Relaxed surfaces of Ca3In3Sc8S16 (R-3m)

Miller indices refer to the conventional cell with roughly a = 7.5 Å, c = 41.7 Å. A slab's termination, or an adsorbate's site, needn't be the most stable one. Unless it was free, the lattice is the bulk crystal's, which may come from another functional.

A (0001) slab (12 Ca, 12 In, 64 S and 32 Sc atoms), relaxed in r2SCAN+rVV10:
120
Lattice="7.4691 0 0 0 12.9369 0 0 0 42.6039" pbc="T T F"
In 1.827 3.282 7.875
In 1.88 9.833 7.895
In 5.579 9.808 7.887
S 3.707 2.165 9.736
S 3.726 8.645 9.736
S 0 8.656 9.722
S 0.023 2.146 9.757
S 1.877 5.395 9.767
S 5.582 5.415 9.796
S 1.847 11.837 9.795
S 5.616 11.83 9.781
Sc 1.89 1.115 11.13
Sc 5.576 1.109 11.08
Sc 3.754 4.3 11.107
Sc 7.442 4.324 11.101
Sc 5.624 7.502 11.139
Sc 1.838 7.527 11.151
Sc 3.734 10.792 11.169
Sc 7.465 10.756 11.182
S 3.743 0.01 12.639
S 1.856 3.242 12.643
S 5.602 3.22 12.635
S 0.001 6.473 12.648
S 7.459 0.01 12.663
S 3.727 6.476 12.668
S 1.87 9.686 12.659
S 5.593 9.688 12.66
Ca 7.468 2.158 14.397
Ca 1.867 5.385 14.4
Ca 5.594 5.383 14.396
Ca 3.734 8.618 14.416
Ca 1.864 11.865 14.4
Ca 5.602 11.86 14.404
S 7.466 4.312 16.135
S 3.732 10.782 16.134
S 1.864 1.078 16.159
S 5.601 1.077 16.16
S 3.733 4.31 16.16
S 1.865 7.542 16.163
S 5.602 7.54 16.161
S 0 10.78 16.157
Sc 3.733 0.013 17.665
Sc 7.467 -0.001 17.677
Sc 1.876 3.227 17.664
Sc 5.588 3.227 17.664
Sc 3.733 6.465 17.679
Sc 7.467 6.479 17.667
Sc 1.854 9.694 17.667
Sc 5.612 9.693 17.664
S 7.467 2.163 19.044
S 1.858 5.383 19.044
S 5.608 5.384 19.045
S 3.734 8.633 19.041
S 1.873 11.853 19.043
S 5.593 11.853 19.042
S 3.732 2.155 19.052
S 7.467 8.625 19.051
In 1.871 1.075 21.305
In 5.606 1.08 21.288
In 3.735 4.312 21.302
In 1.863 7.544 21.315
In 5.598 7.549 21.299
In 0 10.781 21.302
S 0.003 0 23.553
S 1.861 3.241 23.559
S 5.611 3.241 23.56
S 0.002 6.462 23.56
S 3.737 6.47 23.552
S 1.876 9.708 23.562
S 5.596 9.708 23.561
S 3.735 12.929 23.562
Sc 0.002 2.145 24.937
Sc 3.737 2.159 24.924
Sc 1.881 5.398 24.94
Sc 5.593 5.397 24.94
Sc 0.002 8.626 24.927
Sc 3.736 8.611 24.939
Sc 1.857 11.868 24.94
Sc 5.616 11.868 24.937
S 1.868 1.085 26.443
S 5.605 1.083 26.441
S 3.737 4.314 26.443
S 1.868 7.547 26.444
S 5.605 7.547 26.445
S 0 10.781 26.447
S 0.004 4.313 26.469
S 3.738 10.78 26.47
Ca 3.735 0.007 28.188
Ca 1.875 3.242 28.208
Ca 5.602 3.239 28.204
Ca 0.001 6.466 28.207
Ca 1.867 9.701 28.2
Ca 5.605 9.696 28.204
S 3.743 2.148 29.936
S 0.01 8.615 29.941
S 1.876 11.874 29.944
S 5.599 11.876 29.944
S 7.468 2.152 29.956
S 1.867 5.404 29.969
S 5.613 5.383 29.961
S 3.726 8.614 29.965
Sc 0.005 10.805 31.422
Sc 3.735 10.769 31.435
Sc 1.845 1.123 31.465
Sc 5.631 1.098 31.452
Sc 0.027 4.3 31.503
Sc 3.715 4.325 31.497
Sc 1.893 7.515 31.524
Sc 5.579 7.509 31.474
S 1.888 3.209 32.808
S 5.592 3.23 32.837
S 7.446 6.479 32.847
S 1.853 9.731 32.823
S 5.622 9.724 32.809
S 3.763 6.459 32.868
S 0 12.906 32.882
S 3.743 12.917 32.868
In 5.643 5.343 34.729
In 5.589 11.729 34.709
In 1.89 11.754 34.717

A (0001) slab with Ca3In2S16Sc8 beyond the crystal's formula (6 Ca, 5 In, 32 S and 16 Sc atoms), relaxed in r2SCAN+rVV10:
59
Lattice="7.4691 0 0 -3.7346 6.4685 0 0 0 42.6039" pbc="T T F"
In 0 6.413 7.86
S 3.735 2.132 9.744
S 0 2.131 9.812
S -1.864 5.41 9.769
S 1.864 5.41 9.769
Sc 1.873 1.104 11.103
Sc 5.596 1.104 11.103
Sc 0 4.286 11.102
Sc 3.735 4.281 11.058
S 1.881 3.245 12.64
S 5.589 3.245 12.64
S 0 6.455 12.649
S 3.735 6.453 12.668
Ca 0 2.157 14.377
Ca -1.865 5.394 14.384
Ca 1.865 5.394 14.384
S 0 4.311 16.133
S 1.863 1.08 16.162
S 5.606 1.08 16.162
S 3.735 4.317 16.166
Sc 0 0.002 17.678
Sc 3.735 0.016 17.665
Sc 1.88 3.228 17.667
Sc 5.589 3.228 17.667
S 0 2.168 19.045
S -1.858 5.387 19.044
S 1.858 5.387 19.044
S 3.735 2.157 19.051
In 1.867 1.078 21.302
In 5.602 1.078 21.302
In 3.735 4.312 21.302
S 0 0 23.553
S -1.858 3.237 23.56
S 1.858 3.237 23.56
S 0 6.456 23.559
Sc 0 2.14 24.939
Sc 3.735 2.155 24.926
Sc -1.88 5.396 24.937
Sc 1.88 5.396 24.937
S 1.872 1.076 26.442
S 5.597 1.076 26.442
S 3.735 4.308 26.438
S 0 4.314 26.471
Ca -1.865 3.231 28.22
Ca 1.865 3.231 28.22
Ca 0 6.467 28.227
S 3.735 2.171 29.936
S 0 2.169 29.955
S -1.881 5.38 29.964
S 1.881 5.38 29.964
Sc 1.862 1.052 31.501
Sc 5.607 1.052 31.501
Sc 0 4.339 31.502
Sc 3.735 4.344 31.546
S 3.735 0.025 32.792
S 1.864 3.215 32.835
S 5.605 3.215 32.835
S 0 0.024 32.86
In 0 2.212 34.744

A (0001) slab with In4S2 beyond the crystal's formula (6 Ca, 10 In, 34 S and 16 Sc atoms), relaxed in r2SCAN+rVV10:
66
Lattice="7.4691 0 0 0 12.9369 0 0 0 33.3251" pbc="T T F"
S 5.427 9.821 8.784
In 7.266 11.526 9.474
In 6.801 7.757 9.557
In 2.92 9.946 9.555
In 0.04 1.82 9.996
In 1.845 5.472 10.052
S 1.851 1.097 12.012
S 5.623 1.092 11.991
S 0.029 4.334 11.982
S 3.713 4.31 12.029
S 1.859 7.542 12.028
S 3.721 10.77 12.038
S 5.617 7.553 12.065
S 0.007 10.731 12.083
Sc 3.732 12.924 13.344
Sc 7.467 0.01 13.394
Sc 1.854 3.258 13.392
Sc 5.613 3.261 13.35
Sc 0.002 6.446 13.423
Sc 3.738 6.451 13.393
Sc 1.898 9.71 13.437
Sc 5.569 9.705 13.408
S 3.742 2.158 14.901
S 7.459 2.167 14.892
S 1.871 5.393 14.922
S 5.601 5.381 14.905
S 3.737 8.608 14.925
S 1.872 11.872 14.902
S 5.592 11.868 14.892
S 0.001 8.618 14.952
Ca 1.864 1.095 16.644
Ca 5.599 1.083 16.641
Ca 3.735 4.312 16.663
Ca 1.87 7.542 16.684
Ca 5.605 7.529 16.681
Ca 0 10.781 16.663
S 3.732 0.017 18.4
S 7.468 0.007 18.373
S 1.868 3.244 18.42
S 5.598 3.232 18.403
S 0.01 6.458 18.433
S 3.727 6.467 18.424
S 1.877 9.693 18.433
S 5.597 9.689 18.423
Sc 3.731 2.173 19.932
Sc 7.467 2.179 19.902
Sc 5.615 5.366 19.933
Sc 0.002 8.614 19.931
Sc 1.9 11.856 19.917
Sc 5.571 11.851 19.888
Sc 1.856 5.364 19.975
Sc 3.737 8.638 19.982
S 7.462 10.83 21.242
S 1.852 1.071 21.26
S 5.61 1.083 21.297
S 3.756 4.315 21.296
S 7.441 4.291 21.344
S 1.846 7.533 21.334
S 5.619 7.528 21.313
S 3.748 10.791 21.288
In 5.624 3.153 23.273
In 7.429 6.804 23.329
In 0.668 0.868 23.768
In 4.549 11.616 23.77
In 0.203 10.036 23.851
S 2.042 11.74 24.541
